Relaxed structures from a DFT study of interstitial H in amorphous InGaZnO4 of low density (4.75 g/cm³)

They can include metastable forms and reference structures, such as a clean host or a free molecule. Learned potentials proposed many of the starting structures, and made any amorphous part.

A periodic cell (Ga24HIn24O96Zn24, charge +1), relaxed in r2SCAN:
169
Lattice="13.8357 0 0 0 13.8357 0 0 0 13.8357" pbc="T T T"
O 7.11 5.534 0.097
O 8.623 8.646 0.156
O 5.331 11.484 0.203
O 13.287 10.268 0.268
In 2.853 7.387 0.379
O 11.779 7.929 0.61
Zn 1.391 10.548 0.561
O 3.076 9.546 0.682
O 10.245 11.356 0.712
O 0.849 7.51 0.806
Zn 8.708 4.7 0.864
Ga 8.665 10.357 0.967
Zn 5.971 6.441 1.198
O 9.814 6.168 1.326
In 11.533 9.862 1.339
O 8.487 2.935 1.615
Zn 8.07 13.436 1.653
O 13.319 5.383 1.824
O 4.214 6.741 1.817
Ga 5.782 11.84 1.938
Zn 11.637 6.292 1.979
Zn 8.73 7.65 2.026
O 7.606 11.48 1.961
O 6.105 13.664 2.138
O 9.621 9.362 2.476
O 1.247 10.847 2.535
Zn 0.687 6.673 2.619
H 6.282 2.789 2.689
O 7.068 7.047 2.658
O 4.049 4.002 2.845
O 4.619 11.272 3.199
O 8.711 0.493 3.283
Ga 8.52 2.342 3.291
Ga 3.859 5.755 3.348
O 12.098 10.457 3.259
Ga 2.83 10.966 3.447
Ga 13.817 9.972 3.535
O 6.538 2.436 3.56
Ga 5.959 0.593 3.754
O 11.244 6.791 3.832
O 0.192 8.156 3.767
O 2.186 6.224 4.051
O 4.245 1.075 4.16
Ga 4.142 2.877 4.175
O 3.121 9.355 4.313
In 10.315 10.13 4.324
Ga 6.607 6.951 4.419
O 9.196 3.086 4.835
O 5.079 5.966 4.763
Zn 4.867 9.888 4.837
O 2.358 12.224 4.774
Ga 8.608 13.333 4.841
Zn 9.722 6.965 4.859
Zn 12.685 7.159 4.932
O 8.816 11.523 4.925
O 6.329 8.658 4.979
O 8.107 6.013 5.108
O 6.814 13.728 5.249
In 1.765 8.227 5.356
O 0.347 10.152 5.397
Zn 3.222 13.807 5.385
O 9.269 8.763 5.543
O 1.733 1.286 5.571
O 12.511 2.19 5.628
O 13.355 13.063 5.604
O 9.995 0.203 5.826
O 3.585 3.546 5.769
Ga 8.216 4.339 5.849
Zn 1.825 5.358 5.778
Ga 0.947 11.843 5.847
Zn 10.511 2.099 5.923
In 7.572 10.03 5.872
Ga 13.823 0.973 5.986
O 0.364 6.74 6.141
O 5.801 11.084 6.091
O 11.25 10.717 6.182
In 11.41 12.697 6.379
O 6.618 3.751 6.49
Zn 13.03 3.793 6.537
O 11.701 8.011 6.521
Ga 2.338 2.555 6.749
Zn 12.775 9.684 6.742
Ga 5.931 12.795 6.681
In 4.988 5.008 6.775
O 1.072 3.916 6.954
O 4.342 13.626 6.967
O 11.789 5.077 7.06
O 2.596 8.812 7.198
O 3.048 5.767 7.308
O 8.925 4.353 7.557
In 10.012 8.779 7.628
O 1.179 11.706 7.634
O 5.656 6.877 7.707
In 12.844 6.818 7.847
O 0.097 1.076 7.894
O 10.723 2.442 7.882
O 7.967 9.668 7.934
O 7.075 12.809 8.125
Zn 12.121 1.392 8.281
O 2.955 1.894 8.294
Ga 10.622 4.254 8.255
In 3.773 7.559 8.302
O 11.828 13.283 8.335
O 8.979 7.145 8.367
O 13.53 9.024 8.402
Zn 1.492 9.893 8.382
In 7.24 3.654 8.639
O 5.163 3.972 8.746
In 1.785 5.054 8.896
In 7.061 7.862 8.864
In 0.271 13.072 8.908
In 3.652 13.734 8.932
O 10.847 10.118 9.072
Zn 7.922 11.179 9.089
O 13.703 5.527 9.231
O 3.897 11.625 9.262
Ga 3.928 2.886 9.512
O 11.639 7.461 9.536
Ga 7.748 13.794 9.526
O 7.422 1.764 9.611
Ga 12.304 9.194 9.844
O 2.569 6.786 9.865
O 5.011 8.546 9.859
In 11.101 12.046 9.863
O 9.084 12.583 9.918
O 10.821 4.764 9.986
Ga 4.955 10.413 10.069
O 13.223 11.674 10.133
O 1.951 13.382 10.084
O 7.753 4.921 10.219
O 4.583 1.356 10.316
In 9.346 6.363 10.264
O 1.86 9.641 10.277
O 2.701 3.93 10.377
O 6.695 10.723 10.507
In 12.482 6.035 10.873
O 7.711 7.749 10.868
In 2.373 11.555 11.007
Ga 6.22 1.537 11.123
Ga 1.794 7.969 11.05
O 6.768 13.612 11.185
Ga 5.008 7.624 11.583
O 12.419 9.464 11.626
O 5.1 5.812 11.685
Zn 3.269 5.15 11.755
O 4.281 10.934 11.783
O 0.28 7.214 11.85
O 11.372 12.539 11.894
O 10.499 6.442 11.993
In 6.946 4.703 12.089
O 3.261 8.02 12.224
In 13.116 11.351 12.25
Zn 7.658 9.02 12.303
In 6.359 11.916 12.253
Zn 10.756 4.448 12.441
O 6.595 2.639 12.476
O 12.652 4.714 12.495
O 1.293 11.631 12.746
O 9.1 3.793 12.898
O 5.74 8.73 12.894
O 8.127 11.029 12.907
In 9.646 12.521 12.919
Zn 13.246 8.416 13.204
O 2.317 5.447 13.352
Ga 4.413 9.968 13.393
Zn 8.308 2.136 13.565
Zn 10.111 7.4 13.55
In 0.278 5.56 13.711
O 8.601 0.233 13.767

A periodic cell (Ga24HIn24O96Zn24, charge +1), relaxed in HSE06:
169
Lattice="13.8357 0 0 0 13.8357 0 0 0 13.8357" pbc="T T T"
O 7.09 5.484 0.105
O 8.629 8.654 0.145
O 5.342 11.485 0.188
O 13.282 10.278 0.251
In 2.835 7.374 0.368
O 11.78 7.941 0.614
O 3.053 9.535 0.63
Zn 1.387 10.589 0.556
O 10.25 11.349 0.726
Zn 8.726 4.69 0.845
O 0.847 7.471 0.804
Ga 8.67 10.356 0.966
Zn 5.966 6.409 1.214
O 9.81 6.173 1.32
In 11.539 9.863 1.333
O 8.526 2.931 1.623
Zn 8.072 13.434 1.669
O 13.31 5.37 1.834
O 4.192 6.72 1.802
O 7.597 11.475 1.944
Ga 5.778 11.845 1.926
Zn 11.621 6.273 2.006
Zn 8.716 7.655 2.003
O 6.104 13.659 2.154
O 9.616 9.366 2.477
O 1.246 10.848 2.538
Zn 0.684 6.667 2.625
H 6.295 2.791 2.696
O 7.061 7.045 2.659
O 4.006 4.003 2.85
O 12.093 10.433 3.249
O 4.606 11.247 3.162
O 8.717 0.493 3.297
Ga 8.536 2.342 3.295
Ga 3.846 5.759 3.351
Ga 13.813 9.974 3.534
Ga 2.82 10.978 3.46
O 6.563 2.43 3.554
Ga 5.963 0.61 3.758
O 0.191 8.161 3.773
O 11.244 6.745 3.865
O 2.187 6.234 4.067
O 4.245 1.08 4.151
Ga 4.078 2.871 4.168
O 3.112 9.375 4.33
In 10.303 10.149 4.313
Ga 6.612 6.939 4.418
O 9.199 3.09 4.841
O 5.082 5.957 4.756
Zn 4.889 9.882 4.793
O 2.345 12.24 4.771
Ga 8.606 13.333 4.85
Zn 9.73 6.972 4.896
Zn 12.682 7.178 4.945
O 8.803 11.522 4.92
O 6.345 8.65 4.973
O 8.112 6.009 5.112
O 6.812 13.732 5.249
In 1.757 8.246 5.357
O 0.341 10.163 5.389
Zn 3.214 13.821 5.388
O 1.731 1.305 5.587
O 12.526 2.204 5.608
O 9.284 8.782 5.552
O 13.355 13.08 5.604
O 10.001 0.196 5.824
O 3.587 3.538 5.776
Zn 1.824 5.378 5.803
Ga 0.937 11.851 5.842
Zn 10.53 2.096 5.911
Ga 8.225 4.34 5.862
In 7.574 10.024 5.87
Ga 13.821 0.986 5.992
O 11.264 10.743 6.143
O 5.817 11.088 6.061
O 0.371 6.765 6.155
In 11.421 12.707 6.373
O 6.631 3.768 6.51
Zn 13.026 3.797 6.541
O 11.698 8.017 6.545
Zn 12.763 9.697 6.746
Ga 5.925 12.79 6.672
Ga 2.334 2.571 6.766
In 4.995 5.001 6.779
O 1.072 3.926 6.97
O 4.333 13.607 6.97
O 11.8 5.09 7.088
O 2.596 8.807 7.194
O 3.067 5.75 7.322
O 8.93 4.348 7.573
In 10.006 8.775 7.636
O 1.158 11.707 7.627
O 5.658 6.878 7.718
O 0.076 1.063 7.897
O 10.763 2.463 7.866
In 12.854 6.827 7.855
O 7.958 9.657 7.927
O 7.049 12.813 8.126
Zn 12.096 1.356 8.329
O 2.965 1.894 8.295
Ga 10.629 4.259 8.266
In 3.779 7.561 8.283
O 11.808 13.266 8.331
O 8.985 7.153 8.388
O 13.529 9.038 8.403
Zn 1.498 9.893 8.387
In 7.247 3.654 8.651
O 5.178 3.957 8.745
In 1.794 5.076 8.914
In 7.064 7.86 8.862
In 0.284 13.075 8.907
In 3.663 13.734 8.935
O 10.857 10.117 9.052
Zn 7.894 11.181 9.077
O 13.714 5.539 9.235
O 3.91 11.638 9.282
Ga 3.936 2.885 9.509
O 11.662 7.457 9.541
Ga 7.75 13.792 9.513
O 7.425 1.758 9.606
O 2.541 6.836 9.812
Ga 12.303 9.191 9.838
O 5.002 8.543 9.861
In 11.094 12.039 9.861
O 9.089 12.582 9.858
O 10.82 4.757 10.003
Ga 4.943 10.406 10.085
O 13.21 11.726 10.14
O 1.962 13.379 10.07
O 7.757 4.906 10.241
O 4.591 1.353 10.309
In 9.334 6.356 10.274
O 1.857 9.671 10.294
O 2.723 3.945 10.371
O 6.683 10.722 10.51
In 12.503 6.048 10.875
O 7.714 7.751 10.85
Ga 1.788 7.983 11.035
In 2.378 11.575 11.022
Ga 6.227 1.523 11.117
O 6.782 13.604 11.181
Ga 4.986 7.607 11.573
O 12.423 9.492 11.609
O 5.099 5.796 11.698
Zn 3.283 5.094 11.818
O 0.278 7.239 11.839
O 4.272 10.936 11.788
O 11.352 12.526 11.891
O 10.501 6.442 11.978
In 6.937 4.678 12.097
O 3.245 7.96 12.213
In 13.114 11.366 12.239
In 6.376 11.912 12.245
Zn 10.757 4.423 12.342
Zn 7.646 9.008 12.304
O 6.596 2.623 12.468
O 12.669 4.721 12.477
O 1.277 11.676 12.74
O 9.117 3.778 12.89
O 5.721 8.725 12.871
O 8.141 11.047 12.904
In 9.664 12.523 12.954
Zn 13.241 8.423 13.196
O 2.294 5.414 13.379
Ga 4.418 9.972 13.391
Zn 8.332 2.132 13.574
Zn 10.129 7.387 13.551
In 0.266 5.527 13.735
O 8.629 0.229 13.787

A periodic cell (Ga24HIn24O96Zn24, charge +1), relaxed in r2SCAN:
169
Lattice="13.8357 0 0 0 13.8357 0 0 0 13.8357" pbc="T T T"
O 7.137 5.585 0.146
O 8.655 8.635 0.098
In 2.799 7.376 0.311
O 13.295 10.263 0.252
O 5.303 11.417 0.258
O 11.776 7.931 0.588
O 3.021 9.515 0.645
Zn 1.383 10.583 0.561
O 10.245 11.34 0.641
O 0.804 7.493 0.746
Zn 8.69 4.665 0.911
Ga 8.676 10.342 0.936
Zn 5.963 6.514 1.19
O 9.838 6.138 1.272
In 11.541 9.876 1.319
O 8.616 2.887 1.567
Zn 8.034 13.408 1.636
O 4.173 6.763 1.722
O 13.32 5.375 1.796
Zn 8.799 7.644 1.947
Zn 11.642 6.29 1.955
O 7.615 11.424 1.962
Ga 5.791 11.77 1.988
O 6.081 13.579 2.167
O 9.66 9.358 2.441
O 1.268 10.863 2.544
Zn 0.66 6.703 2.58
O 7.063 7.292 2.568
O 4.383 4.087 3.003
O 8.759 0.451 3.219
Ga 8.362 2.295 3.231
Ga 3.802 5.748 3.214
O 12.108 10.475 3.245
O 4.626 11.246 3.267
Ga 13.824 10.002 3.539
Ga 2.831 10.978 3.494
O 6.58 2.274 3.661
Ga 5.936 0.555 3.768
O 11.276 6.816 3.8
O 0.212 8.182 3.757
O 2.189 6.238 3.988
Ga 6.751 7.189 4.337
In 10.325 10.12 4.302
O 4.348 1.22 4.365
Ga 4.915 3.036 4.368
O 3.123 9.366 4.368
O 5.144 6.204 4.608
O 9.149 3.121 4.736
H 5.575 5.314 4.67
O 2.375 12.251 4.811
Ga 8.618 13.341 4.786
Zn 9.796 6.977 4.889
Zn 12.722 7.141 4.905
O 8.862 11.529 4.913
O 8.127 6.084 5.007
Zn 4.826 9.965 4.972
O 6.327 8.762 5.061
O 6.835 13.61 5.255
Zn 3.255 0.035 5.352
In 1.744 8.243 5.376
O 0.348 10.193 5.4
O 9.248 8.776 5.523
O 1.691 1.244 5.637
O 12.479 2.232 5.644
O 6.231 4.044 5.614
Ga 8.05 4.331 5.617
O 3.624 3.675 5.74
Zn 1.915 5.312 5.693
O 13.329 13.097 5.653
O 10.001 0.222 5.775
Zn 10.47 2.13 5.788
In 7.599 10.132 5.9
Ga 0.941 11.898 5.865
Ga 13.779 1.017 6.052
O 0.38 6.718 6.127
O 11.238 10.706 6.189
O 5.787 11.074 6.254
In 11.374 12.696 6.368
Zn 13.031 3.848 6.516
O 11.693 8.012 6.481
Ga 2.417 2.597 6.615
Zn 12.777 9.691 6.725
Ga 5.963 12.819 6.737
O 1.085 3.928 6.894
O 11.696 5.114 6.912
In 4.946 4.987 6.962
O 4.359 13.622 6.998
O 2.57 8.876 7.209
O 3.037 5.829 7.3
O 8.636 4.305 7.393
In 10.01 8.799 7.597
O 1.136 11.762 7.66
O 10.537 2.496 7.772
O 5.612 6.849 7.767
In 12.805 6.808 7.81
O 7.988 9.682 7.95
O 13.768 1.143 7.96
Ga 10.456 4.323 8.043
Zn 11.916 1.423 8.238
O 2.965 1.934 8.213
O 7.132 12.809 8.186
O 8.972 7.123 8.284
In 3.722 7.616 8.316
O 11.693 13.308 8.342
O 13.512 9.009 8.387
Zn 1.45 9.95 8.396
O 5.408 3.73 8.591
In 1.733 5.045 8.82
In 7.066 7.872 8.829
In 7.457 3.574 8.915
In 0.21 13.146 8.922
In 3.595 13.732 8.904
O 10.83 10.108 9.079
O 13.624 5.433 9.152
Zn 7.918 11.143 9.163
O 3.835 11.616 9.29
Ga 3.998 2.858 9.412
O 11.623 7.449 9.521
Ga 7.727 13.726 9.652
O 7.505 1.707 9.792
O 10.702 4.806 9.772
O 2.462 6.8 9.802
Ga 12.294 9.18 9.835
O 4.991 8.55 9.856
In 11.085 12.036 9.877
Ga 4.916 10.421 10.088
O 13.212 11.701 10.12
O 9.049 12.523 10.128
O 1.917 13.42 10.081
O 2.854 4.009 10.229
In 9.376 6.439 10.229
O 4.583 1.355 10.284
O 7.746 5.018 10.304
O 1.799 9.656 10.292
O 6.649 10.717 10.539
In 12.431 5.947 10.812
O 7.79 7.836 10.799
Ga 1.719 7.963 11.016
In 2.339 11.578 11.008
Ga 6.157 1.504 11.209
O 6.65 13.573 11.233
Ga 4.964 7.616 11.565
O 12.422 9.476 11.609
Zn 3.268 5.141 11.728
O 5.107 5.805 11.666
O 0.216 7.165 11.802
O 4.243 10.925 11.808
O 11.375 12.556 11.899
O 10.524 6.396 11.963
In 6.952 4.707 12.174
O 3.211 7.981 12.165
In 13.103 11.371 12.248
Zn 7.639 9.039 12.279
In 6.306 11.887 12.316
O 6.545 2.651 12.511
O 12.614 4.652 12.463
Zn 10.725 4.45 12.567
O 1.273 11.679 12.751
In 9.601 12.507 12.85
O 9.048 3.79 12.873
O 5.712 8.698 12.879
O 8.087 11.003 12.908
Zn 13.231 8.41 13.171
O 2.275 5.416 13.294
Ga 4.387 9.939 13.404
Zn 10.137 7.405 13.496
Zn 8.287 2.111 13.595
O 8.511 0.185 13.712
In 0.238 5.542 13.668

A periodic cell (Ga24HIn24O96Zn24, charge +1), relaxed in HSE06:
169
Lattice="13.8357 0 0 0 13.8357 0 0 0 13.8357" pbc="T T T"
O 7.119 5.547 0.147
O 8.666 8.647 0.087
O 13.288 10.275 0.232
O 5.315 11.421 0.235
In 2.785 7.365 0.296
O 11.778 7.946 0.592
O 3 9.507 0.589
Zn 1.376 10.619 0.553
O 0.806 7.457 0.746
O 10.25 11.339 0.669
Zn 8.696 4.665 0.906
Ga 8.68 10.343 0.937
Zn 5.956 6.484 1.202
O 9.84 6.144 1.264
In 11.548 9.877 1.315
O 8.62 2.895 1.59
O 4.153 6.74 1.701
Zn 8.035 13.409 1.656
O 13.314 5.365 1.8
Zn 8.794 7.653 1.928
O 7.603 11.422 1.943
Zn 11.632 6.272 1.98
Ga 5.783 11.779 1.97
O 6.078 13.579 2.178
O 9.657 9.364 2.444
O 1.263 10.861 2.543
Zn 0.666 6.691 2.586
O 7.072 7.264 2.56
O 4.347 4.077 3.009
O 8.743 0.461 3.241
Ga 8.358 2.307 3.249
Ga 3.792 5.744 3.208
O 12.104 10.45 3.236
O 4.607 11.224 3.222
Ga 13.822 9.999 3.538
Ga 2.816 10.99 3.502
O 6.575 2.288 3.678
Ga 5.941 0.569 3.772
O 11.279 6.772 3.83
O 0.214 8.182 3.763
O 2.189 6.233 3.994
Ga 6.758 7.173 4.324
In 10.316 10.144 4.293
O 4.348 1.22 4.358
Ga 4.898 3.038 4.368
O 3.109 9.386 4.379
O 5.145 6.208 4.576
H 5.562 5.32 4.691
O 9.138 3.13 4.751
O 2.355 12.268 4.8
Ga 8.611 13.343 4.801
Zn 9.807 6.988 4.923
Zn 12.722 7.161 4.917
Zn 4.853 9.955 4.909
O 8.846 11.529 4.908
O 8.134 6.092 5.02
O 6.356 8.761 5.023
Zn 3.237 0.054 5.348
O 6.829 13.62 5.261
In 1.737 8.266 5.381
O 0.343 10.201 5.393
O 9.272 8.797 5.536
O 12.489 2.243 5.626
O 6.227 4.079 5.615
Ga 8.048 4.343 5.634
O 13.328 13.112 5.649
O 1.685 1.265 5.654
Zn 1.918 5.33 5.712
O 10.004 0.217 5.774
Zn 10.481 2.131 5.781
O 3.642 3.664 5.764
In 7.603 10.12 5.895
Ga 0.929 11.905 5.859
Ga 13.775 1.028 6.054
O 0.392 6.744 6.14
O 11.253 10.738 6.148
O 5.802 11.075 6.209
In 11.384 12.711 6.364
Zn 13.032 3.851 6.511
O 11.692 8.018 6.505
Ga 2.414 2.611 6.633
Zn 12.763 9.707 6.732
Ga 5.944 12.81 6.723
O 1.089 3.94 6.908
O 11.709 5.124 6.936
In 4.953 4.967 6.991
O 4.338 13.599 6.996
O 2.576 8.867 7.209
O 3.058 5.808 7.317
O 8.636 4.294 7.412
In 10.004 8.789 7.608
O 1.112 11.76 7.651
O 10.568 2.512 7.763
O 5.617 6.84 7.782
In 12.818 6.816 7.816
O 7.974 9.665 7.94
O 13.746 1.127 7.961
Ga 10.466 4.327 8.052
O 2.98 1.934 8.218
O 7.083 12.812 8.187
Zn 11.892 1.394 8.281
O 8.979 7.127 8.307
In 3.729 7.612 8.3
O 11.668 13.295 8.336
O 13.513 9.023 8.386
Zn 1.458 9.948 8.4
O 5.422 3.719 8.608
In 1.74 5.061 8.837
In 7.072 7.864 8.83
In 7.464 3.57 8.932
In 0.225 13.149 8.921
In 3.608 13.729 8.906
O 10.844 10.106 9.054
Zn 7.885 11.145 9.138
O 13.637 5.448 9.157
O 3.847 11.626 9.307
Ga 4 2.853 9.422
O 11.646 7.445 9.524
Ga 7.726 13.724 9.632
O 7.504 1.701 9.783
O 10.702 4.806 9.782
O 2.434 6.842 9.753
Ga 12.295 9.177 9.826
O 4.979 8.544 9.855
In 11.075 12.03 9.87
O 9.05 12.518 10.045
Ga 4.904 10.41 10.101
O 13.193 11.754 10.126
O 1.93 13.414 10.066
O 2.869 4.022 10.228
In 9.369 6.422 10.241
O 4.591 1.349 10.286
O 7.758 4.989 10.332
O 1.798 9.68 10.307
O 6.639 10.711 10.538
In 12.449 5.958 10.813
O 7.793 7.827 10.787
Ga 1.715 7.973 11.001
In 2.345 11.595 11.019
Ga 6.167 1.488 11.208
O 6.675 13.566 11.236
Ga 4.95 7.6 11.556
O 12.429 9.501 11.59
O 5.109 5.791 11.678
Zn 3.284 5.09 11.779
O 0.216 7.187 11.794
O 4.236 10.928 11.808
O 11.351 12.537 11.894
O 10.531 6.394 11.954
In 6.943 4.682 12.185
O 3.199 7.924 12.151
In 13.1 11.383 12.234
Zn 7.634 9.028 12.277
In 6.327 11.878 12.301
O 12.634 4.659 12.449
O 6.549 2.636 12.505
Zn 10.736 4.436 12.524
O 1.257 11.716 12.739
O 9.066 3.777 12.882
O 5.697 8.7 12.853
O 8.109 11.023 12.901
In 9.625 12.514 12.902
Zn 13.226 8.417 13.163
O 2.259 5.385 13.316
Ga 4.392 9.945 13.397
Zn 10.154 7.397 13.497
Zn 8.31 2.111 13.617
O 8.549 0.189 13.741
In 0.236 5.511 13.689

A periodic cell (Ga24HIn24O96Zn24, charge +1), relaxed in r2SCAN:
169
Lattice="13.8357 0 0 0 13.8357 0 0 0 13.8357" pbc="T T T"
O 7.113 5.578 0.09
O 8.629 8.639 0.144
O 5.345 11.45 0.196
O 13.29 10.253 0.26
In 2.851 7.365 0.376
Zn 1.389 10.54 0.55
O 11.776 7.916 0.594
O 3.067 9.519 0.652
O 10.256 11.343 0.704
O 0.843 7.505 0.777
Zn 8.663 4.694 0.913
Ga 8.674 10.351 0.957
Zn 5.952 6.435 1.202
O 9.808 6.157 1.306
In 11.538 9.847 1.332
O 8.424 2.941 1.634
Zn 8.053 13.447 1.651
O 13.312 5.398 1.839
O 4.193 6.69 1.831
Ga 5.794 11.813 1.931
Zn 11.618 6.285 1.979
Zn 8.728 7.644 2.002
O 7.62 11.458 1.964
O 6.101 13.626 2.095
O 9.632 9.344 2.463
O 1.244 10.862 2.52
Zn 0.647 6.73 2.606
O 7.066 7.045 2.646
O 3.648 3.993 3.119
O 12.076 10.505 3.248
O 4.626 11.25 3.192
O 8.562 0.531 3.308
Ga 8.238 2.396 3.321
Ga 3.801 5.767 3.394
Ga 2.832 10.973 3.428
Ga 13.793 10.023 3.525
Ga 5.986 0.52 3.74
O 0.131 8.2 3.75
O 6.401 2.373 3.778
O 11.218 6.791 3.828
O 4.226 0.976 4.022
Ga 4.569 2.793 3.989
O 2.158 6.354 4.075
O 3.111 9.353 4.274
In 10.298 10.13 4.309
Ga 6.604 6.955 4.401
O 9.146 3.1 4.803
O 5.094 5.933 4.76
Zn 9.693 6.964 4.847
Zn 4.84 9.886 4.843
O 2.37 12.195 4.786
Ga 8.582 13.327 4.834
Zn 12.649 7.194 4.93
O 8.808 11.513 4.923
O 6.308 8.656 4.96
O 8.082 6.018 5.122
In 1.729 8.287 5.33
O 6.782 13.609 5.264
Zn 3.244 13.807 5.292
O 0.328 10.169 5.393
O 9.246 8.763 5.525
O 1.731 1.246 5.561
O 12.516 2.185 5.567
O 13.349 13.048 5.59
Zn 1.76 5.456 5.748
O 10.009 0.192 5.768
Zn 10.502 2.098 5.813
O 4.059 3.098 5.926
Ga 8.233 4.338 5.853
In 7.545 10.034 5.856
Ga 0.954 11.85 5.857
Ga 13.812 0.961 5.95
O 0.341 6.795 6.145
O 11.229 10.694 6.192
O 5.745 11.028 6.16
H 4.754 2.609 6.406
In 11.4 12.68 6.356
O 6.641 3.769 6.542
Zn 13.08 3.777 6.457
O 11.689 8.006 6.535
Ga 2.364 2.489 6.717
Ga 5.884 12.759 6.699
O 1.168 3.904 6.787
In 5.084 5.112 6.81
Zn 12.771 9.68 6.751
O 11.842 5.051 7.009
O 4.327 13.676 6.95
O 3.094 5.735 7.235
O 2.582 8.852 7.17
O 8.944 4.409 7.558
In 10.004 8.819 7.598
O 1.165 11.715 7.645
O 5.674 6.955 7.704
O 10.692 2.434 7.79
In 12.838 6.801 7.848
O 0.07 1.095 7.862
O 7.968 9.694 7.919
Zn 12.075 1.376 8.223
Ga 10.657 4.238 8.197
O 7.013 12.809 8.157
O 2.94 1.928 8.315
In 3.773 7.613 8.258
O 11.821 13.269 8.314
O 8.991 7.185 8.371
O 13.529 9.015 8.405
Zn 1.478 9.903 8.393
In 7.287 3.662 8.666
O 5.188 3.972 8.742
In 1.834 5.065 8.864
In 7.085 7.912 8.892
In 0.262 13.102 8.903
In 3.65 13.743 8.926
O 10.854 10.098 9.087
Zn 7.903 11.195 9.082
O 13.727 5.451 9.18
O 3.893 11.634 9.258
Ga 3.945 2.906 9.527
Ga 7.741 13.797 9.526
O 7.432 1.768 9.619
O 11.674 7.418 9.556
O 2.529 6.844 9.756
Ga 12.303 9.159 9.85
O 10.854 4.752 9.924
O 5.006 8.55 9.856
In 11.105 12.036 9.856
O 9.088 12.589 9.878
Ga 4.945 10.419 10.072
O 13.233 11.705 10.139
O 1.95 13.4 10.074
O 7.784 4.93 10.23
In 9.389 6.354 10.237
O 4.592 1.365 10.309
O 1.86 9.647 10.284
O 2.726 3.967 10.38
O 6.69 10.713 10.507
In 12.509 5.947 10.851
O 7.732 7.742 10.877
Ga 1.781 7.957 11.024
In 2.361 11.569 11.004
Ga 6.226 1.54 11.132
O 6.772 13.614 11.191
Ga 5 7.601 11.568
O 12.445 9.458 11.621
O 5.111 5.788 11.669
Zn 3.296 5.109 11.823
O 0.281 7.172 11.821
O 4.267 10.931 11.78
O 11.363 12.525 11.888
O 10.517 6.409 11.984
In 6.982 4.708 12.101
O 3.244 7.94 12.198
Zn 7.652 9.013 12.305
In 13.114 11.353 12.25
In 6.367 11.914 12.254
O 6.586 2.65 12.478
Zn 10.752 4.457 12.54
O 12.651 4.679 12.519
O 1.29 11.641 12.747
O 9.084 3.798 12.927
O 5.725 8.709 12.878
O 8.134 11.026 12.899
In 9.65 12.529 12.932
Zn 13.244 8.393 13.182
O 2.316 5.405 13.392
Ga 4.415 9.959 13.384
Zn 10.11 7.387 13.528
Zn 8.267 2.144 13.62
In 0.275 5.538 13.728
O 8.599 0.235 13.769
